Relaxed structures: Ti2Cr2AlC3

The amount of Hf in Ti2Cr2AlC3 was varied, by putting it in place of one Ti atom in cells of 48 and 16 atoms. In each cell the atoms and the lattice relaxed.

Hf substituting for Ti in Ti2Cr2AlC3 (P63/mmc), 8.33% Hf, spin-polarized, relaxed in PBEsol:
{"group": "P31m", "cell": {"a": 5.102, "c": 22.594}, "sites": [["Al", "1a", 0, 0, 0.2518], ["Al", "2b", "1/3", "2/3", 0.2516], ["Al", "3c", 0, 0.3334, 0.749], ["C", "1a", 0, 0, 0.6141], ["C", "1a", 0, 0, 0.8837], ["C", "2b", "1/3", "2/3", 0.6141], ["C", "2b", "1/3", "2/3", 0.8841], ["C", "3c", 0, 0.3333, 0.3865], ["C", "3c", 0, 0.3399, 0.1166], ["C", "3c", 0, 0.6591, 0.9977], ["C", "3c", 0, 0.6667, 0.5003], ["Cr", "3c", 0, 0.6655, 0.1599], ["Cr", "3c", 0, 0.6663, 0.8409], ["Cr", "3c", 0, 0.6667, 0.6571], ["Cr", "3c", 0, 0.6667, 0.3435], ["Hf", "1a", 0, 0, 0.0555], ["Ti", "1a", 0, 0, 0.4456], ["Ti", "2b", "1/3", "2/3", 0.0548], ["Ti", "2b", "1/3", "2/3", 0.4456], ["Ti", "3c", 0, 0.3328, 0.943], ["Ti", "3c", 0, 0.3333, 0.555]]}

Hf substituting for Ti in Ti2Cr2AlC3 (P63/mmc), 25% Hf, spin-polarized, relaxed in PBEsol:
16
Lattice="2.9761 0 0 -1.488 2.5774 0 0 0 22.6471" pbc="T T T"
Hf 0 1.718 1.247
C 1.488 0.859 2.731
Cr 0 0 3.694
Al 0 1.718 5.763
Cr 0 0 7.839
C 1.488 0.859 8.786
Ti 0 1.718 10.121
C 0 0 11.344
Ti 1.488 0.859 12.566
C 0 1.718 13.901
Cr 0 0 14.848
Al 1.488 0.859 16.924
Cr 0 0 18.996
C 0 1.718 19.95
Ti 1.488 0.859 21.291
C 0 0 22.499

Hf substituting for Ti in Ti2Cr2AlC3 (P63/mmc), 25% Hf, spin-polarized, relaxed in HSE06 (doubtful):
16
Lattice="3.0383 0 0 -1.5192 2.6312 0 0 0 23.1135" pbc="T T T"
Hf 0 1.754 1.242
C 1.519 0.877 2.713
Cr 0 0 3.697
Al 0 1.754 5.873
Cr 0 0 8.051
C 1.519 0.877 9.03
Ti 0 1.754 10.355
C 0 0 11.578
Ti 1.519 0.877 12.801
C 0 1.754 14.126
Cr 0 0 15.104
Al 1.519 0.877 17.281
Cr 0 0 19.455
C 0 1.754 20.43
Ti 1.519 0.877 21.761
C 0 0 22.968
